Relaxed surfaces of Pt2Al (Pnma)

Miller indices refer to the conventional cell with roughly a = 5.4 Å, b = 4.1 Å, c = 7.9 Å. A slab's termination, or an adsorbate's site, needn't be the most stable one. Unless it was free, the lattice is the bulk crystal's, which may come from another functional.

A (013) slab with C added as an adsorbate (16 Al, 1 C and 32 Pt atoms), relaxed in RPBE with the first 24 atoms held:
49
Lattice="5.4955 0 0 0 14.7621 0 0 0 21.5124" pbc="T T F"
Al 1.661 1.653 6.107
Pt 0.875 4.241 6.075
Pt 2.429 6.6 6.09
Al 1.087 9.034 6.107
Pt 1.873 11.622 6.075
Pt 0.319 13.981 6.09
Al 3.821 4.453 6.242
Pt 5.184 6.872 6.215
Al 4.422 11.834 6.242
Pt 3.059 14.253 6.215
Pt 4.553 1.903 6.276
Pt 3.691 9.284 6.276
Pt 2.548 3.101 8.053
Pt 0.2 10.482 8.053
Al 1.016 5.705 8.176
Al 1.731 13.086 8.176
Al 3.674 0.796 8.389
Al 4.57 8.177 8.389
Pt 0.814 0.779 8.451
Pt 1.934 8.16 8.451
Pt 5.287 3.431 8.646
Pt 3.687 5.773 8.583
Pt 2.956 10.812 8.646
Pt 4.556 13.154 8.583
Pt 0.28 6.948 10.385
Pt 0.922 11.993 10.433
Pt 2.487 14.361 10.376
Pt 1.836 4.584 10.49
Pt 4.714 9.599 10.55
Al 0.907 2.19 10.64
Pt 3.554 2.268 10.617
Al 1.851 9.595 10.608
Al 4.524 4.717 10.783
Al 3.746 12.056 10.82
Pt 5.217 14.639 10.905
Pt 3.034 7.288 10.951
Al 1.813 5.971 12.739
Pt 1.073 8.533 12.743
Pt 1.55 0.998 12.775
Pt 2.372 10.975 12.796
Al 0.946 13.266 12.798
Al 4.22 1.189 12.903
Al 3.819 8.813 12.925
Pt 5.099 11.123 12.92
Pt 3.549 13.506 12.938
Pt 5.386 3.439 12.973
Pt 4.793 6.379 13.013
Pt 2.56 3.501 13.213
C 3.932 4.768 13.569

A (013) slab with C added as an adsorbate (16 Al, 1 C and 32 Pt atoms), relaxed in RPBE with the first 24 atoms held:
49
Lattice="5.4955 0 0 0 14.7621 0 0 0 21.5124" pbc="T T F"
Al 1.661 1.653 6.107
Pt 0.875 4.241 6.075
Pt 2.429 6.6 6.09
Al 1.087 9.034 6.107
Pt 1.873 11.622 6.075
Pt 0.319 13.981 6.09
Al 3.821 4.453 6.242
Pt 5.184 6.872 6.215
Al 4.422 11.834 6.242
Pt 3.059 14.253 6.215
Pt 4.553 1.903 6.276
Pt 3.691 9.284 6.276
Pt 2.548 3.101 8.053
Pt 0.2 10.482 8.053
Al 1.016 5.705 8.176
Al 1.731 13.086 8.176
Al 3.674 0.796 8.389
Al 4.57 8.177 8.389
Pt 0.814 0.779 8.451
Pt 1.934 8.16 8.451
Pt 5.287 3.431 8.646
Pt 3.687 5.773 8.583
Pt 2.956 10.812 8.646
Pt 4.556 13.154 8.583
Pt 0.254 6.944 10.359
Pt 0.935 11.986 10.426
Pt 2.535 14.33 10.363
Pt 1.821 4.573 10.473
Pt 4.703 9.597 10.547
Al 0.933 2.186 10.621
Pt 3.564 2.237 10.594
Al 1.845 9.593 10.613
Al 4.509 4.686 10.83
Al 3.77 12.049 10.842
Pt 2.994 7.288 10.941
Pt 5.298 14.641 10.957
Pt 0.991 8.526 12.729
Pt 1.695 0.94 12.838
Al 4.327 1.291 12.844
Al 1.725 6.021 12.757
Pt 2.396 10.917 12.806
Al 0.986 13.187 12.821
Pt 4.738 6.201 12.915
Al 3.832 8.733 12.9
Pt 5.112 11.101 12.941
Pt 3.581 13.509 12.945
Pt 0.36 3.426 13.051
Pt 3.187 3.987 13.152
C 2.035 2.602 13.79

A (013) slab (16 Al and 32 Pt atoms), relaxed in RPBE with the first 24 atoms held:
48
Lattice="5.4955 0 0 0 14.7621 0 0 0 21.5124" pbc="T T F"
Al 1.661 1.653 6.107
Pt 0.875 4.241 6.075
Pt 2.429 6.6 6.09
Al 1.087 9.034 6.107
Pt 1.873 11.622 6.075
Pt 0.319 13.981 6.09
Al 3.821 4.453 6.242
Pt 5.184 6.872 6.215
Al 4.422 11.834 6.242
Pt 3.059 14.253 6.215
Pt 4.553 1.903 6.276
Pt 3.691 9.284 6.276
Pt 2.548 3.101 8.053
Pt 0.2 10.482 8.053
Al 1.016 5.705 8.176
Al 1.731 13.086 8.176
Al 3.674 0.796 8.389
Al 4.57 8.177 8.389
Pt 0.814 0.779 8.451
Pt 1.934 8.16 8.451
Pt 5.287 3.431 8.646
Pt 3.687 5.773 8.583
Pt 2.956 10.812 8.646
Pt 4.556 13.154 8.583
Pt 1.811 4.608 10.432
Pt 0.203 6.944 10.363
Pt 0.93 11.992 10.431
Pt 2.539 14.327 10.363
Al 0.921 2.208 10.622
Pt 3.556 2.221 10.562
Al 1.818 9.589 10.621
Pt 4.681 9.601 10.558
Al 4.475 4.675 10.837
Al 3.761 12.056 10.837
Pt 2.942 7.287 10.965
Pt 5.293 14.667 10.963
Pt 1.792 1.093 12.735
Pt 0.94 8.477 12.734
Pt 0.3 3.511 12.796
Al 1.667 5.925 12.771
Pt 2.426 10.897 12.795
Al 1.063 13.305 12.774
Al 4.398 1.347 12.902
Pt 3.057 3.78 12.925
Pt 4.616 6.143 12.939
Al 3.829 8.735 12.9
Pt 5.165 11.159 12.924
Pt 3.615 13.525 12.938

A (013) slab with CH3 added as an adsorbate (16 Al, 1 C, 3 H and 32 Pt atoms), relaxed in RPBE with the first 24 atoms held:
52
Lattice="5.4955 0 0 0 14.7621 0 0 0 21.5124" pbc="T T F"
Al 1.661 1.653 6.107
Pt 0.875 4.241 6.075
Pt 2.429 6.6 6.09
Al 1.087 9.034 6.107
Pt 1.873 11.622 6.075
Pt 0.319 13.981 6.09
Al 3.821 4.453 6.242
Pt 5.184 6.872 6.215
Al 4.422 11.834 6.242
Pt 3.059 14.253 6.215
Pt 4.553 1.903 6.276
Pt 3.691 9.284 6.276
Pt 2.548 3.101 8.053
Pt 0.2 10.482 8.053
Al 1.016 5.705 8.176
Al 1.731 13.086 8.176
Al 3.674 0.796 8.389
Al 4.57 8.177 8.389
Pt 0.814 0.779 8.451
Pt 1.934 8.16 8.451
Pt 5.287 3.431 8.646
Pt 3.687 5.773 8.583
Pt 2.956 10.812 8.646
Pt 4.556 13.154 8.583
Pt 1.808 4.608 10.431
Pt 0.203 6.956 10.363
Pt 0.938 11.989 10.427
Pt 2.535 14.312 10.415
Al 0.915 2.203 10.613
Pt 3.557 2.208 10.556
Al 1.804 9.579 10.604
Pt 4.666 9.616 10.57
Al 4.475 4.674 10.834
Al 3.781 12.099 10.864
Pt 2.943 7.284 10.954
Pt 5.267 14.645 10.96
Pt 1.767 1.142 12.729
Pt 0.945 8.47 12.736
Pt 2.462 10.877 12.74
Al 1.116 13.332 12.711
Pt 0.323 3.556 12.798
Al 1.682 5.938 12.777
Al 4.428 1.385 12.906
Pt 3.081 3.792 12.916
Pt 4.616 6.157 12.939
Al 3.841 8.716 12.896
Pt 5.202 11.2 12.908
Pt 3.608 13.659 13.125
C 3.531 13.394 15.226
H 3.185 12.388 15.489
H 4.545 13.546 15.619
H 2.851 14.144 15.65
